Relaxed point defects in Y3InN (Pm-3m)

Each is one defect in a periodic cell, named by the atoms that it adds and removes. Nearby atoms may have rearranged, and its site needn't be the most stable one. Unless it was free, the lattice is the bulk crystal's, which may come from another functional.

One interstitial H atom (HIn8N8Y24), relaxed in r2SCAN with the lattice free:
41
Lattice="9.6058 0 0 0 9.6058 0 0 0 9.6635" pbc="T T T"
In 4.806 4.796 0.004
In 0.003 9.599 0.004
In 4.806 9.599 0.004
N 2.4 2.4 2.41
Y 4.806 2.402 2.41
N 7.212 2.4 2.41
Y 0.003 2.451 2.41
H 0.003 4.796 2.41
Y 2.349 4.796 2.41
Y 7.263 4.796 2.41
Y 0.003 7.142 2.41
N 2.4 7.193 2.41
Y 4.806 7.191 2.41
N 7.212 7.193 2.41
Y 2.398 9.599 2.41
Y 7.214 9.599 2.41
Y 2.41 2.39 4.828
Y 7.203 2.39 4.828
In 4.806 4.796 4.815
Y 2.41 7.203 4.828
Y 7.203 7.203 4.828
In 0.003 9.599 4.815
In 4.806 9.599 4.815
In 0.003 4.796 4.977
Y 0.003 2.393 7.241
N 2.409 2.391 7.241
Y 4.806 2.383 7.241
N 7.204 2.391 7.241
Y 2.407 4.796 7.241
Y 7.205 4.796 7.241
Y 0.003 7.2 7.241
N 2.409 7.202 7.241
Y 4.806 7.209 7.241
N 7.204 7.202 7.241
Y 2.416 9.599 7.241
Y 7.196 9.599 7.241
In 0.003 4.796 9.506
Y 2.41 2.39 9.655
Y 7.203 2.39 9.655
Y 2.41 7.203 9.655
Y 7.203 7.203 9.655

One interstitial B atom (BIn16N16Y48, net moment 3 μB), relaxed in r2SCAN with the lattice free:
81
Lattice="-9.6496 0 -9.6186 0 9.6496 -9.6186 0 -9.6496 -9.6186" pbc="T T T"
B -9.648 -0.001 -26.461
In -9.648 -0.001 -24.013
Y -9.648 -2.409 -21.677
N -7.234 -2.415 -21.659
Y -7.24 -0.001 -21.677
Y -9.648 2.408 -21.677
N -7.234 2.413 -21.659
Y -9.648 -7.242 -21.626
Y -2.407 -0.001 -21.626
Y -9.648 7.24 -21.626
In -9.648 -4.803 -19.263
Y -7.243 -2.406 -19.255
In -9.648 -0.001 -19.255
In -4.846 -0.001 -19.263
Y -7.243 2.404 -19.255
In -9.648 4.801 -19.263
Y -9.648 -7.207 -16.842
N -7.183 -7.185 -16.842
Y -7.225 -4.812 -16.842
N -2.464 -2.466 -16.842
Y -9.648 -2.405 -16.842
N -7.243 -2.406 -16.842
Y -4.838 -2.424 -16.842
Y -7.244 -0.001 -16.842
Y -2.442 -0.001 -16.842
Y -9.648 2.404 -16.842
N -7.243 2.404 -16.842
Y -4.838 2.422 -16.842
N -2.464 2.465 -16.842
Y -7.225 4.81 -16.842
Y -9.648 7.205 -16.842
N -7.183 7.183 -16.842
Y -7.221 -7.223 -14.44
In -9.648 -4.803 -14.421
In -4.823 -4.826 -14.429
Y -7.243 -2.406 -14.429
Y -2.426 -2.428 -14.44
In -9.648 -0.001 -14.429
In -4.846 -0.001 -14.421
Y -7.243 2.404 -14.429
Y -2.426 2.427 -14.44
In -9.648 4.801 -14.421
In -4.823 4.824 -14.429
Y -7.221 7.221 -14.44
Y -2.407 -0.001 -12.058
Y -4.823 -7.228 -12.033
N -2.413 -7.236 -12.025
Y -7.226 -4.826 -12.033
Y -2.421 -4.826 -12.033
N -7.234 -2.415 -12.025
Y -4.823 -2.423 -12.033
N -2.413 -2.415 -12.04
Y -7.24 -0.001 -12.007
N -7.234 2.413 -12.025
Y -4.823 2.421 -12.033
N -2.413 2.413 -12.04
Y -7.226 4.824 -12.033
Y -2.421 4.824 -12.033
Y -4.823 7.227 -12.033
N -2.413 7.235 -12.025
In -9.648 -0.001 -9.671
Y -2.426 -7.223 -9.625
In -4.823 -4.826 -9.636
Y -7.221 -2.428 -9.625
Y -2.404 -2.406 -9.636
In -4.801 -0.001 -9.644
Y -7.221 2.427 -9.625
Y -2.404 2.404 -9.636
In -4.823 4.824 -9.636
Y -2.426 7.221 -9.625
Y -2.422 -4.812 -7.223
Y -4.809 -2.424 -7.223
N -2.404 -2.406 -7.223
Y -7.205 -0.001 -7.223
Y -2.403 -0.001 -7.223
Y -4.809 2.422 -7.223
N -2.404 2.404 -7.223
Y -2.422 4.81 -7.223
Y -2.404 -2.406 -4.811
In -4.801 -0.001 -4.803
Y -2.404 2.404 -4.811

One interstitial C atom (CIn16N16Y48, net moment 3.8 μB), relaxed in r2SCAN with the lattice free:
81
Lattice="-9.6373 0 -9.6256 0 9.6373 -9.6256 0 -9.6373 -9.6256" pbc="T T T"
Y -9.636 -2.356 -26.48
C -9.636 -0.001 -26.48
Y -7.281 -0.001 -26.48
Y -9.636 2.354 -26.48
In -9.636 -0.001 -23.981
Y -9.636 -2.41 -21.687
N -7.224 -2.413 -21.67
Y -7.227 -0.001 -21.687
Y -9.636 2.408 -21.687
N -7.224 2.411 -21.67
Y -9.636 -7.229 -21.647
Y -2.408 -0.001 -21.647
Y -9.636 7.227 -21.647
In -9.636 -4.805 -19.266
Y -7.229 -2.408 -19.265
In -9.636 -0.001 -19.265
In -4.832 -0.001 -19.266
Y -7.229 2.406 -19.265
In -9.636 4.804 -19.266
N -7.199 -7.201 -16.854
Y -7.226 -4.813 -16.854
Y -9.636 -2.401 -16.854
N -7.229 -2.408 -16.854
Y -4.824 -2.411 -16.854
N -2.436 -2.438 -16.854
Y -7.236 -0.001 -16.854
Y -2.354 -0.001 -16.854
Y -9.636 2.399 -16.854
N -7.229 2.406 -16.854
Y -4.824 2.409 -16.854
N -2.436 2.436 -16.854
Y -7.226 4.811 -16.854
N -7.199 7.199 -16.854
Y -7.205 -7.207 -14.445
In -9.636 -4.805 -14.443
In -4.817 -4.82 -14.446
Y -7.229 -2.408 -14.444
Y -2.429 -2.432 -14.445
In -9.636 -0.001 -14.443
In -4.832 -0.001 -14.443
Y -7.229 2.406 -14.444
Y -2.429 2.43 -14.445
In -9.636 4.804 -14.443
In -4.817 4.818 -14.446
Y -7.205 7.206 -14.445
Y -2.408 -0.001 -12.061
Y -4.817 -7.223 -12.041
N -2.411 -7.226 -12.038
Y -7.22 -4.82 -12.041
Y -2.414 -4.82 -12.041
N -7.224 -2.413 -12.038
Y -4.817 -2.416 -12.041
N -2.411 -2.413 -12.045
Y -7.227 -0.001 -12.022
N -7.224 2.411 -12.038
Y -4.817 2.415 -12.041
N -2.411 2.411 -12.045
Y -7.22 4.818 -12.041
Y -2.414 4.818 -12.041
Y -4.817 7.221 -12.041
N -2.411 7.225 -12.038
In -9.636 -0.001 -9.728
Y -2.429 -7.207 -9.638
In -4.817 -4.82 -9.637
Y -7.205 -2.432 -9.638
Y -2.406 -2.408 -9.639
In -4.803 -0.001 -9.64
Y -7.205 2.43 -9.638
Y -2.406 2.406 -9.639
In -4.817 4.818 -9.637
Y -2.429 7.206 -9.638
Y -2.409 -4.813 -7.229
Y -4.81 -2.411 -7.229
N -2.406 -2.408 -7.229
Y -2.399 -0.001 -7.229
Y -4.81 2.409 -7.229
N -2.406 2.406 -7.229
Y -2.409 4.811 -7.229
Y -2.406 -2.408 -4.818
In -4.803 -0.001 -4.817
Y -2.406 2.406 -4.818

One interstitial F atom (FIn16N16Y48, net moment 4.2 μB), relaxed in r2SCAN with the lattice free:
81
Lattice="9.6142 9.6142 0 0 9.6142 9.6718 9.6142 -9.6142 0" pbc="T T T"
In 4.808 -4.801 0
In 9.616 -4.81 0.001
In 14.423 -4.801 0
Y 7.201 -2.408 0.006
Y 12.03 -2.408 0.006
In 4.799 0.006 0.001
In 9.616 0.006 0.027
In 14.432 0.006 0.001
Y 7.201 2.421 0.006
Y 12.03 2.421 0.006
In 9.616 4.822 0.001
Y 7.211 -4.811 2.412
Y 4.799 -2.398 2.412
N 7.207 -2.402 2.412
Y 9.616 -2.403 2.412
N 12.024 -2.402 2.412
Y 7.206 0.006 2.412
Y 12.025 0.006 2.412
N 2.392 2.396 2.412
Y 4.799 2.41 2.412
N 7.207 2.414 2.412
Y 9.616 2.415 2.412
N 12.024 2.414 2.412
Y 14.433 2.41 2.412
N 16.839 2.396 2.412
Y 2.406 4.803 2.412
Y 7.211 4.823 2.412
Y 12.02 4.823 2.412
Y 4.818 7.216 2.412
N 7.225 7.23 2.412
Y 9.616 7.239 2.412
N 12.006 7.23 2.412
Y 7.234 9.62 2.412
F 9.616 9.62 2.412
Y 11.997 9.62 2.412
Y 9.616 12.002 2.412
In 9.616 -4.81 4.822
Y 7.201 -2.408 4.818
In 4.799 0.006 4.822
In 9.616 0.006 4.797
In 14.432 0.006 4.822
Y 7.201 2.421 4.818
Y 12.03 2.421 4.818
In 4.808 4.813 4.824
In 9.616 4.822 4.822
In 14.423 4.813 4.824
Y 2.416 7.206 4.818
Y 7.22 7.224 4.848
Y 12.012 7.224 4.848
Y 7.22 12.016 4.848
Y 12.012 12.016 4.848
In 9.616 9.62 5.133
Y 9.616 -2.409 7.204
Y 7.2 0.006 7.204
Y 12.031 0.006 7.204
Y 4.808 2.417 7.248
N 7.207 2.415 7.227
Y 9.616 2.422 7.204
N 12.024 2.415 7.227
Y 14.423 2.417 7.248
Y 2.412 4.813 7.248
Y 7.205 4.813 7.248
Y 12.026 4.813 7.248
Y 16.819 4.813 7.248
N 2.41 7.211 7.227
Y 4.808 7.21 7.248
Y 14.423 7.21 7.248
N 16.821 7.211 7.227
N 7.207 7.211 7.269
Y 9.616 7.205 7.292
N 12.024 7.211 7.269
Y 7.2 9.62 7.292
Y 12.031 9.62 7.292
N 7.207 12.029 7.269
Y 9.616 12.036 7.292
N 12.024 12.029 7.269
In 9.616 0.006 9.363
Y 7.22 2.402 9.648
Y 12.012 2.402 9.648
Y 2.397 7.224 9.648
Y 16.834 7.224 9.648

One interstitial O atom (In16N16OY48, net moment 4 μB), relaxed in r2SCAN with the lattice free:
81
Lattice="-9.6671 -9.6135 0 0 9.6135 -9.6135 0 -9.6135 -9.6135" pbc="T T T"
N -7.237 -7.215 -16.825
Y -4.802 -2.404 -16.843
N -2.388 -2.411 -16.835
Y -2.403 -0.011 -16.835
Y -7.237 -4.818 -16.728
In -9.647 -9.622 -14.428
Y -7.237 -7.118 -14.428
O -7.237 -4.818 -14.428
In -4.554 -4.818 -14.428
Y -7.237 -2.518 -14.428
Y -2.375 -2.417 -14.428
In -4.826 -0.014 -14.428
Y -7.237 -4.818 -12.128
Y -9.645 -12.015 -12.012
N -7.237 -12.023 -12.02
Y -4.829 -12.015 -12.012
Y -7.237 -9.616 -12.034
N -7.237 -7.215 -12.031
Y -4.802 -7.233 -12.013
N -2.388 -7.225 -12.021
Y -2.375 -4.818 -12.027
N -7.237 -2.421 -12.031
Y -4.802 -2.404 -12.013
N -2.388 -2.411 -12.021
Y -7.237 -0.02 -12.034
Y -2.403 -0.011 -12.021
Y -4.829 2.379 -12.012
N -2.418 2.389 -12.021
Y -0.004 2.381 -12.013
In -9.647 -14.432 -9.618
Y -7.237 -12.038 -9.612
In -9.649 -9.625 -9.621
In -4.825 -9.625 -9.621
Y -7.237 -7.212 -9.63
Y -2.403 -7.225 -9.621
In -9.647 -4.818 -9.624
In -4.826 -4.818 -9.624
Y -7.237 -2.424 -9.63
Y -2.403 -2.412 -9.621
In -9.649 -0.011 -9.621
In -4.825 -0.011 -9.621
Y -7.237 2.402 -9.612
Y -2.403 2.389 -9.621
In -4.826 4.795 -9.618
Y -2.403 7.202 -9.621
N -7.237 -12.035 -7.211
Y -7.237 -9.634 -7.208
Y -9.645 -7.234 -7.231
N -7.237 -7.226 -7.223
Y -4.829 -7.234 -7.231
N -2.418 -7.225 -7.221
Y -0.004 -7.233 -7.229
Y -7.237 -4.818 -7.212
Y -2.431 -4.818 -7.216
Y -9.645 -2.402 -7.231
N -7.237 -2.41 -7.223
Y -4.829 -2.402 -7.231
N -2.418 -2.411 -7.221
Y -0.004 -2.404 -7.229
Y -7.237 -0.002 -7.208
Y -2.403 -0.011 -7.221
Y -4.802 2.381 -7.229
N -2.388 2.389 -7.221
Y -2.375 4.795 -7.216
In -9.647 -9.628 -4.814
Y -7.237 -7.215 -4.814
Y -2.431 -7.219 -4.814
In -9.629 -4.818 -4.814
In -4.845 -4.818 -4.814
In -0.253 -4.818 -4.814
Y -7.237 -2.421 -4.814
Y -2.431 -2.417 -4.814
In -4.826 -0.008 -4.814
Y -2.375 2.394 -4.814
Y -9.645 -7.234 -2.398
N -7.237 -7.226 -2.406
Y -7.237 -4.818 -2.417
Y -2.431 -4.818 -2.413
N -2.418 -2.411 -2.408
Y -0.004 -2.404 -2.4
Y -2.403 -0.011 -2.408
